Relaxed structures from a DFT study of these cases:
- an O vacancy with 2 N in place of 2 O beside it near the interface of amorphous SiO2 on amorphous InGaZnO4 (model 2)
- an O vacancy near the interface of amorphous SiO2 on amorphous InGaZnO4 (model 2)

They can include metastable forms and reference structures, such as a clean host or a free molecule. Learned potentials proposed many of the starting structures, and made any amorphous part.

A periodic cell (Ga20In20N2O147Si35Zn20, charge +4), relaxed in r2SCAN:
244
Lattice="11 0 0 0 11 0 0 0 26.7144" pbc="T T T"
O 4.729 3.225 0.011
Zn 9.001 1.141 0.077
O 6.994 1.522 0.129
In 8.448 5.855 0.122
O 3.523 9.049 0.138
Zn 10.845 3.533 0.476
O 7.232 4.002 0.605
O 6.701 6.934 0.73
Zn 5.843 0.18 0.758
O 6.714 9.491 0.889
O 9.643 10.502 0.858
Ga 2.54 10.482 1.079
Zn 2.705 7.517 1.2
O 9.714 7.797 1.276
O 4.219 0.115 1.728
Zn 2.521 2.458 1.694
O 3.933 6.162 1.718
O 1.475 9.149 1.837
O 9.719 2.393 1.852
O 1.194 4.028 1.914
O 9.136 5.315 2.111
Zn 10.589 0.524 2.236
In 8.423 9.211 2.211
O 1.562 0.846 2.266
Zn 10.72 6.65 2.408
In 7.96 3.405 2.545
In 5.756 6.545 2.539
O 3.554 3.192 3.115
O 1.501 6.797 3.084
In 2.835 5.142 3.197
Ga 4.682 10.25 3.336
In 0.01 3.339 3.412
O 6.777 1.958 3.455
O 7.47 7.557 3.462
O 9.124 10.75 3.503
Ga 1.798 8.591 3.616
O 6.826 4.97 3.689
O 3.707 8.717 3.68
O 6.49 10.159 3.702
Ga 8.551 5.914 3.858
Zn 4.964 2.292 3.954
Zn 2.006 0.85 4.281
O 9.273 3.954 4.328
O 4.559 6.176 4.377
O 10.075 6.756 4.446
O 3.979 0.546 4.458
Ga 7.533 0.588 4.461
O 0.326 1.822 4.746
O 1.086 9.977 4.66
Zn 6.95 8.668 5.015
Zn 10.325 10.94 5.108
O 1.889 4.59 5.208
Ga 5.793 5.117 5.319
Ga 3.911 7.614 5.422
O 2.031 7.764 5.592
O 8.828 1.012 5.781
O 4.893 3.53 5.765
In 0.534 6.242 5.856
O 5.215 8.824 6.036
O 8.375 9.295 6.117
O 6.392 0.771 6.196
In 9.679 2.848 6.152
Ga 3.033 3.505 6.245
O 6.962 6.156 6.321
O 2.768 1.669 6.452
Ga 1.219 9.308 6.497
In 4.48 10.959 6.454
O 7.77 3.58 6.753
O 10.178 4.926 6.861
O 4.239 6.436 6.934
Zn 6.204 2.535 7
O 0.148 10.784 7.004
Ga 8.33 5.23 7.324
Zn 8.041 0.053 7.357
O 0.012 8.078 7.392
O 2.731 10.02 7.359
Ga 1.433 0.981 7.509
Zn 5.914 7.404 7.45
Ga 9.166 8.433 7.475
O 0.167 2.49 7.72
O 2.908 3.975 8.059
Zn 0.688 4.298 8.082
O 1.401 6.064 8.148
O 8.577 6.868 8.291
Ga 3.272 5.898 8.366
O 4.95 0.21 8.498
O 8.822 1.467 8.771
O 8.484 9.614 8.781
O 6.093 2.951 9.023
O 5.662 8.34 9.043
In 3.885 9.477 9.08
O 8.581 4.473 9.208
Ga 0.942 7.588 9.201
O 1.513 1.148 9.421
Ga 10.565 1.738 9.476
Ga 7.881 2.82 9.545
O 2.889 7.622 9.521
Zn 2.521 2.829 9.686
O 4.463 5.682 9.786
Ga 9.156 6.049 9.887
O 0.785 9.308 9.872
Zn 9.984 9.87 9.915
Ga 5.191 4.098 10.223
In 5.299 1.057 10.343
O 10.76 6.762 10.439
In 7.137 8.633 10.427
N 10.729 3.38 10.58
N 0.891 3.833 10.557
O 4.075 2.724 10.791
O 3.655 10.655 10.9
O 10.405 0.541 10.969
Ga 3.902 7.068 11.13
O 7.473 2.075 11.226
O 8.129 6.74 11.209
In 1.564 10.723 11.17
O 6.392 10.506 11.319
O 8.909 9.243 11.51
O 5.582 7.757 11.841
In 8.391 0.268 11.893
O 5.894 4.547 11.878
Ga 1.362 4.899 12.102
O 3.033 5.767 12.181
O 3.008 8.437 12.222
In 9.936 7.57 12.398
In 4.695 9.64 12.586
Zn 7.05 3.103 12.802
In 6.884 6.197 12.826
O 2.18 3.486 13.013
In 4.172 4.251 13.246
O 0.368 6.022 13.167
O 1.528 0.257 13.257
O 0.34 8.911 13.275
Zn 1.897 7.416 13.375
O 8.08 4.516 13.626
O 5.399 2.602 13.703
O 8.269 0.487 13.88
O 8.482 7.193 13.879
O 10.22 3.091 13.982
In 1.002 2.143 14.083
O 4.945 10.956 14.054
O 5.241 5.98 14.193
Si 0.809 10.113 14.243
Si 4.981 1.383 14.732
Si 9.065 3.878 14.757
O 10.676 0.084 14.931
O 3.424 1.853 15.129
Si 9.037 10.86 15.136
Zn 0.721 5.3 15.158
O 6.485 8.08 15.195
O 3.943 8.17 15.178
O 1.727 6.928 15.319
Si 8.094 7.891 15.298
O 8.907 9.265 15.346
Si 5.178 7.135 15.36
O 1.781 9.564 15.408
O 8.082 3.017 15.691
O 1.465 3.518 15.659
O 9.838 4.987 15.808
O 5.973 1.459 16.023
Si 2.502 8.205 15.968
O 3.975 4.206 16.134
Si 2.906 2.988 16.192
O 8.491 0.557 16.47
Si 7.466 1.801 16.578
O 8.395 6.969 16.585
O 5.092 6.458 16.811
Si 9.282 5.772 17.21
Si 4.681 5.009 17.387
O 2.68 8.179 17.543
O 2.784 2.254 17.579
O 5.969 4.244 17.891
O 7.499 2.242 18.126
O 8.487 4.724 18.097
O 10.475 6.376 18.105
O 0.546 1.034 18.425
Si 7.307 3.76 18.643
O 3.609 5.08 18.573
Si 1.797 2.028 18.82
Si 2.6 8.234 19.172
O 1.197 3.444 19.289
O 9.78 9.99 19.27
Si 10.728 0.275 19.617
O 1.119 7.752 19.584
O 2.993 9.723 19.622
Si 10.833 6.787 19.671
O 2.771 1.363 19.922
O 3.632 7.256 19.92
Si 3.756 5.662 20.098
O 7.238 3.841 20.236
O 9.784 1.336 20.418
O 9.666 7.645 20.399
O 0.079 5.431 20.53
Si 9.213 9.184 20.604
Si 2.487 10.914 20.587
Si 1.174 4.242 20.698
O 5.193 5.375 20.72
O 0.886 10.786 20.658
O 2.601 4.96 20.976
O 7.624 9.218 20.966
Si 6.35 4.505 21.418
O 0.926 3.109 21.839
Si 9.303 0.751 21.862
O 9.752 10.144 21.854
O 7.686 0.683 22.013
O 3.133 10.903 22.042
Si 7.151 10.14 22.245
O 5.671 3.306 22.265
O 7.229 5.468 22.341
O 5.554 10.008 22.315
O 10.013 1.649 23
Si 4.343 10.745 23.073
Si 0.444 2.388 23.198
O 9.57 5.023 23.425
O 8.726 7.435 23.351
Si 8.197 5.906 23.55
O 4.916 1.145 23.644
Si 5.252 2.713 23.678
O 7.757 9.78 23.721
O 1.376 1.302 24.017
O 3.881 3.424 24.236
O 0.465 3.547 24.32
O 0.896 6.082 24.277
Si 8.806 8.709 24.341
O 3.783 9.918 24.343
Si 10.743 4.964 24.5
O 6.429 3.007 24.778
O 3.202 7.34 24.818
O 10.267 9.198 24.769
O 7.557 5.692 24.995
Si 3.97 8.673 25.334
Si 2.018 6.397 25.391
O 5.556 8.354 25.408
Si 1.197 1.28 25.632
Si 3.418 3.567 25.762
O 8.147 8.252 25.796
O 2.668 4.981 25.972
O 10.245 4.98 26.074
O 10.765 1.824 26.185
O 2.368 2.356 26.305
O 1.495 10.829 26.292
Si 6.349 3.006 26.391
Si 6.702 8.267 26.506
O 1.285 7.187 26.613
In 10.948 8.98 26.681

A periodic cell (Ga20In20N2O147Si35Zn20, charge +2), relaxed in r2SCAN:
244
Lattice="11 0 0 0 11 0 0 0 26.7144" pbc="T T T"
O 4.778 3.188 -0.001
In 0.033 9.005 0.015
O 7.026 1.485 0.12
In 8.461 5.806 0.115
O 3.576 9.008 0.114
Zn 9.064 1.131 0.191
Zn 10.781 3.492 0.646
O 7.255 3.985 0.61
Zn 5.927 0.157 0.82
O 6.753 6.915 0.754
O 6.832 9.477 0.897
Ga 2.606 10.467 1.031
O 9.788 10.511 0.972
Zn 2.764 7.5 1.209
O 9.789 7.764 1.264
O 4.302 0.015 1.72
Zn 2.424 2.519 1.702
O 4.054 6.183 1.716
O 9.589 2.34 1.758
O 1.533 9.128 1.793
O 1.702 0.797 2.092
O 1.088 4.018 2.07
O 9.151 5.306 2.099
In 8.546 9.196 2.231
Zn 10.814 6.513 2.288
Zn 10.638 0.701 2.383
In 8.017 3.41 2.586
In 5.835 6.567 2.609
O 1.587 6.768 2.937
O 3.57 3.24 3.03
In 2.953 5.191 3.206
O 6.73 2.005 3.446
Ga 4.679 10.201 3.353
O 7.559 7.587 3.475
O 9.018 10.766 3.548
Ga 1.762 8.53 3.586
O 6.905 5.007 3.744
O 3.678 8.687 3.691
Ga 8.626 5.951 3.841
O 6.456 10.143 3.755
In 0.272 3.527 3.922
Zn 4.913 2.328 3.958
Zn 2.036 0.69 4.106
O 0.296 1.526 4.223
O 3.965 0.547 4.417
Ga 7.469 0.611 4.42
O 9.309 4.004 4.375
O 4.616 6.168 4.443
O 10.195 6.731 4.378
O 1.038 9.924 4.585
Zn 10.212 0.008 5.094
O 1.795 4.594 5.125
Zn 6.961 8.639 5.071
Ga 5.926 5.096 5.42
Ga 3.861 7.629 5.428
O 1.948 7.724 5.517
O 8.73 1.222 5.725
O 4.747 3.571 5.706
In 0.425 6.311 5.994
O 5.172 8.885 6.006
O 8.384 9.419 6.112
O 6.298 0.854 6.229
In 9.166 3.148 6.325
Ga 2.913 3.504 6.263
O 6.874 6.528 6.296
O 2.641 1.663 6.362
Ga 1.186 9.378 6.428
In 4.363 10.986 6.429
O 7.242 4.04 6.638
O 0.201 2.994 6.84
O 0.089 10.863 6.871
Zn 5.947 2.597 7.014
O 9.773 5.263 7.003
O 4.124 6.543 6.992
Ga 1.032 1.378 7.24
O 2.776 9.789 7.24
Zn 7.976 0.182 7.256
O 10.971 8.202 7.446
Ga 8.016 5.658 7.54
Zn 5.728 7.593 7.486
Ga 9.131 8.634 7.551
O 2.947 3.966 8.062
O 1.298 6.074 8.063
Zn 0.229 4.405 8.199
Ga 3.161 5.836 8.343
O 4.784 0.23 8.469
O 8.924 1.995 8.499
O 8.335 7.278 8.537
O 8.544 9.986 8.759
O 5.948 2.877 9.015
In 3.757 9.493 9.05
O 1.083 1.507 9.087
Ga 0.883 7.622 9.178
O 5.556 8.381 9.169
O 8.015 4.755 9.255
Ga 7.743 2.954 9.508
O 2.808 7.614 9.591
Zn 2.325 2.908 9.742
O 4.423 5.675 9.746
Ga 10.425 2.054 9.752
O 0.826 9.398 9.904
Zn 10.086 10.135 9.894
N 10.599 3.953 10.031
Ga 5.064 4.066 10.216
Ga 9.454 5.525 10.199
In 7.336 8.466 10.201
In 5.204 1.057 10.288
O 10.813 6.826 10.466
N 0.902 3.829 10.731
O 3.962 2.7 10.792
O 3.651 10.616 10.917
O 10.14 0.759 11.024
Ga 3.983 7.042 11.049
O 7.43 2.1 11.154
O 6.401 10.501 11.202
O 8.355 6.524 11.326
O 8.943 9.205 11.402
In 1.764 10.038 11.604
O 5.659 7.697 11.814
In 8.283 0.219 11.877
O 5.845 4.555 11.861
Ga 1.397 4.922 12.069
O 3.085 5.872 12.226
O 3.073 8.487 12.318
In 9.963 7.573 12.376
In 4.91 9.62 12.486
Zn 7.02 3.111 12.724
In 6.942 6.175 12.804
O 2.263 3.706 13.24
O 0.414 6.052 13.191
O 0.414 8.989 13.215
In 4.234 4.33 13.318
O 1.561 0.239 13.393
Zn 2.055 7.274 13.421
O 5.423 2.609 13.71
O 8.058 4.458 13.654
O 8.203 0.225 13.893
In 1.054 2.197 13.93
O 10.213 3.032 13.934
O 8.491 7.204 13.913
O 4.953 10.948 13.983
O 5.316 6.007 14.233
Si 0.791 10.114 14.351
Si 4.99 1.362 14.69
Si 9.074 3.805 14.744
O 10.622 0.027 14.998
O 3.439 1.812 15.107
Zn 0.77 5.196 15.086
O 3.955 8.165 15.22
Si 9.005 10.735 15.181
O 6.512 8.095 15.307
O 1.801 6.826 15.36
Si 5.205 7.146 15.406
Si 8.114 7.82 15.361
O 8.983 9.151 15.51
O 1.712 9.468 15.502
O 8.128 2.918 15.694
O 1.419 3.404 15.712
O 9.868 4.906 15.792
O 5.958 1.417 16.003
Si 2.512 8.135 16.007
O 3.955 4.167 16.137
Si 2.896 2.924 16.174
O 8.429 0.455 16.491
Si 7.449 1.729 16.568
O 8.37 6.826 16.609
O 5.056 6.433 16.837
Si 9.321 5.666 17.203
Si 4.69 4.961 17.379
O 2.846 2.188 17.571
O 2.704 8.114 17.581
O 6.028 4.244 17.833
O 7.458 2.173 18.119
O 8.568 4.596 18.106
O 10.499 6.312 18.098
O 0.601 0.967 18.427
Si 7.325 3.699 18.622
O 3.663 4.992 18.606
Si 1.853 1.966 18.807
Si 2.626 8.168 19.203
O 1.252 3.381 19.28
O 9.846 9.923 19.275
Si 10.781 0.218 19.622
O 1.144 7.68 19.605
Si 10.856 6.715 19.666
O 3.026 9.653 19.657
O 2.831 1.301 19.907
O 3.66 7.187 19.941
Si 3.793 5.594 20.123
O 7.239 3.792 20.212
O 9.824 1.276 20.408
O 9.695 7.579 20.394
O 0.104 5.354 20.514
Si 9.263 9.125 20.609
Si 2.539 10.869 20.602
Si 1.206 4.171 20.695
O 0.937 10.749 20.675
O 5.226 5.333 20.764
O 2.626 4.899 20.988
O 7.674 9.166 20.963
Si 6.402 4.46 21.43
O 0.955 3.035 21.821
O 9.804 10.091 21.85
Si 9.351 0.699 21.861
O 7.736 0.628 22
O 3.197 10.882 22.045
Si 7.205 10.086 22.249
O 5.74 3.259 22.278
O 7.319 5.425 22.311
O 5.608 9.968 22.298
O 10.048 1.609 22.991
Si 4.406 10.705 23.078
Si 0.482 2.343 23.206
O 8.794 7.401 23.348
O 9.629 4.987 23.451
Si 8.26 5.872 23.549
O 4.985 1.101 23.646
Si 5.313 2.675 23.699
O 7.815 9.728 23.716
O 1.413 1.263 24.009
O 3.935 3.385 24.23
O 0.518 3.513 24.303
O 0.948 6.032 24.298
O 3.848 9.849 24.317
Si 8.87 8.666 24.361
Si 10.794 4.915 24.544
O 6.487 2.977 24.786
O 3.272 7.286 24.803
O 10.318 9.168 24.799
O 7.584 5.66 24.972
Si 4.038 8.62 25.332
Si 2.08 6.361 25.402
O 5.628 8.329 25.424
Si 1.239 1.255 25.638
Si 3.47 3.526 25.763
O 8.198 8.193 25.793
O 2.737 4.948 25.977
O 10.281 4.918 26.105
O 10.828 1.811 26.201
O 1.57 10.778 26.213
O 2.413 2.335 26.282
Si 6.397 2.967 26.407
Si 6.77 8.245 26.536
O 1.35 7.155 26.607

A periodic cell (Ga20In20N2O147Si35Zn20, charge +3, net moment 1 μB), relaxed in r2SCAN:
244
Lattice="11 0 0 0 11 0 0 0 26.7144" pbc="T T T"
O 4.785 3.199 0.022
In 0.022 8.992 0.016
In 8.474 5.815 0.128
O 3.578 9.018 0.129
Zn 9.086 1.136 0.211
O 7.045 1.494 0.163
Zn 10.829 3.495 0.589
O 7.274 3.981 0.628
Zn 5.92 0.156 0.819
O 6.751 6.908 0.758
O 6.807 9.469 0.912
O 9.771 10.5 0.982
Ga 2.598 10.456 1.052
Zn 2.77 7.497 1.207
O 9.773 7.757 1.276
O 4.291 0.035 1.739
Zn 2.493 2.462 1.693
O 4.024 6.154 1.715
O 9.693 2.365 1.843
O 1.536 9.107 1.818
O 1.172 4.01 1.999
O 9.175 5.287 2.129
O 1.677 0.782 2.151
In 8.519 9.185 2.236
Zn 10.798 6.545 2.327
Zn 10.643 0.63 2.411
In 8.019 3.381 2.589
In 5.817 6.524 2.592
O 1.564 6.739 3.006
O 3.567 3.188 3.087
In 2.92 5.138 3.181
Ga 4.684 10.185 3.355
O 6.754 1.969 3.473
O 7.531 7.555 3.472
Ga 1.785 8.517 3.604
O 9.06 10.729 3.57
In 0.191 3.459 3.714
O 6.904 4.969 3.737
O 3.701 8.653 3.683
Ga 8.603 5.932 3.849
O 6.467 10.119 3.758
Zn 4.933 2.278 3.988
Zn 2.043 0.695 4.155
Ga 7.496 0.57 4.438
O 0.328 1.551 4.384
O 9.313 3.934 4.396
O 4.611 6.099 4.424
O 10.147 6.722 4.426
O 3.968 0.504 4.456
O 1.051 9.899 4.624
Zn 6.948 8.604 5.059
Zn 10.264 10.968 5.144
O 1.699 4.482 5.178
Ga 5.927 5.036 5.412
Ga 3.885 7.559 5.411
O 1.988 7.697 5.549
O 8.753 1.101 5.775
O 4.76 3.531 5.75
In 0.448 6.252 5.961
O 5.165 8.821 6.019
O 8.36 9.314 6.141
O 6.314 0.796 6.225
In 9.274 2.999 6.314
Ga 2.929 3.492 6.274
O 6.902 6.426 6.32
O 2.704 1.653 6.445
Ga 1.195 9.299 6.454
In 4.409 10.908 6.456
O 7.311 3.912 6.578
Zn 5.992 2.534 7.034
O 9.881 5.023 6.978
O 4.156 6.448 6.963
O 0.116 10.786 6.96
Zn 7.923 0.063 7.295
O 2.72 9.889 7.321
Ga 1.262 1.114 7.415
O 10.966 8.131 7.406
O 0.071 2.594 7.495
Ga 8.074 5.464 7.465
Zn 5.749 7.502 7.489
Ga 9.115 8.477 7.543
O 2.831 3.988 8.078
O 1.303 6.093 8.053
Zn 0.409 4.396 8.177
Ga 3.169 5.887 8.364
O 4.843 0.166 8.493
O 8.751 1.802 8.541
O 8.572 6.992 8.517
O 8.418 9.771 8.765
O 5.914 2.845 9.034
O 5.566 8.347 9.13
In 3.76 9.461 9.11
O 8.004 4.647 9.235
Ga 0.89 7.646 9.194
O 1.343 1.316 9.338
Ga 10.446 2.021 9.407
O 2.805 7.581 9.525
Ga 7.706 2.881 9.559
Zn 2.398 2.948 9.758
O 4.422 5.677 9.759
O 0.763 9.413 9.845
Zn 9.963 9.988 9.848
N 10.593 3.94 10.044
Ga 9.329 5.74 10.006
Ga 5.107 4.09 10.233
In 5.166 1.046 10.316
In 7.194 8.52 10.363
O 10.809 6.828 10.464
N 0.858 3.971 10.569
O 10.25 0.74 10.835
O 3.976 2.738 10.832
O 3.534 10.69 10.898
Ga 3.942 7.036 11.11
In 1.45 10.94 11.065
O 7.445 2.09 11.218
O 8.275 6.628 11.268
O 6.326 10.502 11.265
O 8.906 9.26 11.438
O 5.661 7.715 11.823
In 8.297 0.25 11.856
O 5.866 4.543 11.868
Ga 1.352 4.909 12.102
O 3.039 5.76 12.176
O 3.101 8.384 12.21
In 9.94 7.582 12.365
In 4.716 9.637 12.534
Zn 7.017 3.113 12.792
In 6.923 6.186 12.812
O 2.174 3.54 13.088
O 1.46 0.3 13.189
O 0.377 6.03 13.188
O 0.35 8.91 13.243
In 4.168 4.279 13.264
Zn 1.913 7.418 13.332
O 8.08 4.498 13.623
O 5.385 2.614 13.714
O 8.267 0.396 13.856
O 8.503 7.202 13.898
O 10.205 3.061 13.965
O 4.928 10.965 14.01
In 1.007 2.163 14.098
O 5.276 5.985 14.203
Si 0.809 10.125 14.191
Si 4.968 1.376 14.715
Si 9.068 3.863 14.749
O 10.679 0.065 14.927
O 3.409 1.838 15.127
Zn 0.75 5.31 15.126
Si 9.045 10.823 15.13
O 6.512 8.079 15.247
O 3.977 8.195 15.159
O 1.756 6.949 15.299
Si 8.119 7.869 15.325
O 1.823 9.595 15.333
Si 5.196 7.145 15.36
O 8.939 9.237 15.413
O 8.079 3.009 15.687
O 1.46 3.515 15.707
O 9.862 4.962 15.796
Si 2.526 8.236 15.924
O 5.967 1.438 16.005
O 3.995 4.187 16.128
Si 2.913 2.978 16.197
O 8.492 0.551 16.447
Si 7.459 1.785 16.559
O 8.408 6.921 16.603
O 5.044 6.47 16.811
Si 9.322 5.735 17.208
Si 4.71 4.999 17.37
O 2.68 8.232 17.506
O 2.834 2.239 17.586
O 6.05 4.293 17.826
O 7.48 2.221 18.111
O 8.569 4.666 18.111
O 10.517 6.355 18.094
O 0.6 1.018 18.434
Si 7.339 3.747 18.623
O 3.676 5.004 18.591
Si 1.852 2.011 18.831
Si 2.64 8.225 19.136
O 1.254 3.425 19.304
O 9.838 9.973 19.274
Si 10.782 0.259 19.625
O 1.171 7.721 19.569
O 3.039 9.7 19.624
Si 10.879 6.764 19.659
O 3.688 7.232 19.842
O 2.83 1.341 19.926
Si 3.804 5.646 20.094
O 7.237 3.83 20.213
O 9.833 1.316 20.423
O 9.722 7.628 20.393
O 0.115 5.41 20.522
Si 9.272 9.166 20.609
Si 2.543 10.892 20.593
Si 1.219 4.231 20.709
O 0.942 10.771 20.665
O 5.228 5.382 20.758
O 2.636 4.974 20.978
O 7.685 9.196 20.972
Si 6.396 4.5 21.428
Si 9.36 0.731 21.872
O 0.978 3.103 21.852
O 9.813 10.125 21.856
O 7.745 0.656 22.024
O 3.196 10.875 22.042
O 5.739 3.301 22.288
O 7.312 5.454 22.323
O 5.617 9.984 22.312
Si 7.214 10.111 22.258
O 10.067 1.638 23
Si 4.407 10.719 23.075
Si 0.498 2.374 23.213
O 8.802 7.408 23.37
O 9.625 4.989 23.458
O 4.977 1.124 23.633
Si 8.258 5.882 23.559
Si 5.317 2.692 23.698
O 7.819 9.742 23.727
O 1.426 1.284 24.019
O 3.944 3.401 24.247
O 0.522 3.523 24.338
O 0.943 6.049 24.303
O 3.855 9.877 24.333
Si 8.868 8.68 24.37
Si 10.792 4.93 24.544
O 6.49 2.967 24.802
O 3.26 7.306 24.815
O 10.316 9.184 24.812
O 7.591 5.665 24.99
Si 4.033 8.638 25.335
Si 2.076 6.37 25.407
O 5.62 8.326 25.431
Si 1.248 1.257 25.641
Si 3.477 3.538 25.774
O 8.197 8.209 25.809
O 2.734 4.956 25.985
O 10.286 4.937 26.113
O 10.831 1.806 26.213
O 1.565 10.786 26.242
O 2.426 2.334 26.301
Si 6.405 2.97 26.419
Si 6.762 8.242 26.538
O 1.345 7.158 26.623

A periodic cell (Ga20In20N2O147Si35Zn20, charge -2), relaxed in r2SCAN:
244
Lattice="11 0 0 0 11 0 0 0 26.7144" pbc="T T T"
In 0.008 9.015 0.044
O 6.995 1.47 0.133
In 8.409 5.867 0.129
O 3.481 9.034 0.13
Zn 9.006 1.107 0.204
O 7.21 4.002 0.525
Zn 10.674 3.499 0.629
O 6.703 7.011 0.741
O 6.822 9.6 0.934
O 9.761 10.504 0.972
Ga 2.558 10.513 1.096
Zn 2.655 7.547 1.246
O 9.716 7.724 1.207
Zn 6.07 0.38 1.415
O 9.481 2.355 1.735
Zn 2.308 2.541 1.735
O 3.956 6.22 1.661
O 4.239 0.006 1.797
O 1.424 9.168 1.79
O 0.97 4.037 2.025
O 1.61 0.829 2.128
O 9.056 5.291 2.08
In 8.505 9.164 2.25
Zn 10.693 6.495 2.339
Zn 10.537 0.712 2.427
In 7.857 3.397 2.547
In 5.711 6.64 2.58
O 3.588 3.326 2.85
O 1.48 6.81 2.888
O 6.544 1.823 3.162
In 2.843 5.219 3.174
O 7.474 7.593 3.452
Ga 4.51 10.197 3.46
O 8.899 10.769 3.511
O 6.718 5.015 3.625
Ga 1.586 8.555 3.623
O 3.492 8.696 3.679
O 6.32 10.13 3.731
Ga 8.474 5.927 3.834
In 0.06 3.605 3.867
Zn 4.778 2.339 3.961
Zn 1.883 0.793 4.243
O 0.124 1.601 4.2
Ga 7.31 0.597 4.423
O 9.079 4.018 4.352
O 4.43 6.239 4.407
O 10.073 6.679 4.372
O 3.827 0.588 4.464
O 0.872 9.987 4.592
O 1.594 4.636 5.029
Zn 10.047 0.06 5.12
Zn 6.86 8.628 5.107
Ga 5.707 5.12 5.326
Ga 3.685 7.686 5.445
O 4.566 3.589 5.524
O 1.765 7.759 5.509
O 8.583 1.311 5.598
O 4.996 8.991 5.936
Ga 2.779 3.592 6.103
In 0.241 6.317 6.096
O 6.636 6.717 6.147
O 8.289 9.518 6.083
O 6.147 0.918 6.191
O 2.353 1.774 6.225
In 8.95 3.228 6.36
O 6.977 4.215 6.44
Ga 1.042 9.466 6.448
In 4.25 0.058 6.495
O 10.957 10.975 6.903
O 3.957 6.652 7.022
O 10.9 3.082 7.129
O 9.505 5.31 7.055
O 2.654 9.83 7.235
Zn 7.868 0.357 7.29
Ga 0.836 1.523 7.311
Zn 6.123 2.622 7.257
Ga 7.709 5.776 7.367
O 10.839 8.292 7.417
Zn 5.526 7.755 7.481
Ga 9.002 8.751 7.562
O 2.845 4.112 7.854
O 8.017 2.249 8.089
O 1.046 6.072 8.168
Ga 2.962 5.928 8.368
O 8.188 7.336 8.437
Zn 10.884 4.478 8.518
O 4.329 0.586 8.562
O 8.344 10.046 8.763
Zn 3.332 2.531 8.878
O 1.565 1.679 9.002
O 5.38 2.988 9.007
O 7.291 5.114 9.129
O 5.377 8.694 9.079
Ga 0.687 7.8 9.208
In 3.469 9.662 9.162
O 2.604 7.643 9.538
Ga 8.652 2.708 9.766
Ga 5.704 4.592 9.834
O 4.201 5.676 9.823
O 9.88 1.323 9.915
Ga 8.851 6.074 9.883
O 0.694 9.608 9.93
Zn 9.903 10.393 9.919
N 9.748 4.29 10.168
O 10.319 7.228 10.268
In 7.064 8.842 10.271
In 5.21 1.197 10.42
Ga 0.538 1.839 10.467
O 3.613 2.543 10.868
O 3.568 10.596 11.049
O 7.41 2.163 11.092
Ga 3.707 7.079 11.116
O 7.901 6.984 11.24
O 6.176 10.548 11.33
O 8.806 9.67 11.492
O 5.685 4.561 11.798
In 1.594 10.232 11.768
Ga 3.77 3.987 11.888
O 5.33 7.797 11.881
Zn 10.354 4.642 11.985
N 0.746 1.144 12.104
O 2.726 8.305 12.238
In 7.792 0.4 12.298
O 3.062 5.698 12.273
In 9.667 7.917 12.302
Zn 6.98 3.302 12.675
In 4.462 9.631 12.736
In 6.671 6.373 12.819
O 10.812 6.264 12.858
Zn 1.446 7.142 13.129
O 0.352 9.003 13.393
O 6.172 1.775 13.459
O 3.095 3.424 13.518
O 8.084 4.699 13.517
In 1.193 2.222 13.73
O 10.4 3.527 13.684
O 2.47 10.495 13.835
O 8.88 0.731 13.926
O 8.167 7.547 13.911
O 5.547 10.425 14.276
In 3.402 5.238 14.388
O 5.299 6.279 14.494
Si 1.155 9.894 14.529
Si 9.198 4.114 14.61
Si 5.631 0.959 14.755
O 0.164 0.085 15.021
Si 9.542 0.007 15.166
O 2.093 6.617 15.154
O 4.205 1.543 15.294
Si 8.178 8.138 15.415
O 9.006 9.503 15.385
O 8.312 3.071 15.484
O 1.702 2.649 15.62
O 4.036 8.262 15.721
O 9.828 5.081 15.777
Si 5.329 7.294 15.789
O 6.619 8.221 15.881
O 1.476 9.041 15.874
O 6.623 1.153 16.051
Si 3.208 2.497 16.093
Si 2.513 7.852 16.134
O 3.936 4.054 16.212
O 9.211 0.807 16.533
Si 7.997 1.863 16.508
O 8.839 7.274 16.604
O 5.157 6.275 17.047
Si 9.4 5.869 17.124
Si 4.688 4.795 17.486
O 3.111 2.016 17.626
O 2.545 7.531 17.708
O 5.933 3.924 17.944
O 7.967 2.422 18.032
O 8.279 5.068 17.977
O 10.584 6.196 18.188
O 0.724 0.831 18.388
Si 7.425 3.834 18.565
O 3.642 4.879 18.691
Si 1.993 1.825 18.752
O 9.87 9.798 19.245
O 1.374 3.232 19.257
Si 2.575 7.944 19.267
Si 10.841 0.092 19.542
O 3 9.481 19.507
Si 10.856 6.576 19.746
O 1.122 7.57 19.849
O 2.885 1.13 19.92
O 3.636 7.066 20.097
O 7.395 3.872 20.177
Si 3.798 5.47 20.196
O 9.899 1.17 20.326
O 9.671 7.454 20.441
O 0.126 5.178 20.542
Si 2.554 10.673 20.522
Si 9.279 9.021 20.592
O 0.955 10.571 20.614
Si 1.25 4.008 20.674
O 5.265 5.248 20.759
O 7.685 9.085 20.942
O 2.652 4.738 21.061
Si 6.495 4.444 21.403
O 7.743 0.574 21.844
Si 9.367 0.626 21.768
O 0.971 2.861 21.776
O 9.811 10.02 21.812
O 3.195 10.601 21.971
O 5.854 3.223 22.24
Si 7.221 10.049 22.2
O 7.323 5.467 22.303
O 5.631 9.892 22.296
O 10.003 1.549 22.922
Si 4.395 10.629 23.03
Si 0.438 2.274 23.181
O 4.92 1.093 23.446
O 9.624 5.056 23.41
O 8.755 7.46 23.353
Si 8.252 5.923 23.549
Si 5.319 2.638 23.633
O 7.849 9.804 23.678
O 1.355 1.216 24.008
O 3.95 3.364 24.168
O 0.447 3.497 24.21
O 0.963 6.005 24.267
O 3.828 9.887 24.328
Si 8.851 8.721 24.377
Si 10.777 4.92 24.513
O 6.485 2.877 24.739
O 3.26 7.326 24.796
O 10.313 9.177 24.805
O 7.571 5.697 24.96
Si 2.08 6.371 25.384
Si 3.993 8.669 25.372
O 5.588 8.422 25.456
Si 1.197 1.26 25.646
Si 3.462 3.511 25.71
O 8.134 8.297 25.784
O 2.759 4.951 25.901
O 10.232 4.922 26.052
O 10.772 1.821 26.165
O 2.37 2.358 26.216
O 1.544 10.804 26.239
Si 6.382 2.925 26.369
O 4.765 3.164 26.64
O 1.314 7.152 26.566
Si 6.728 8.381 26.578
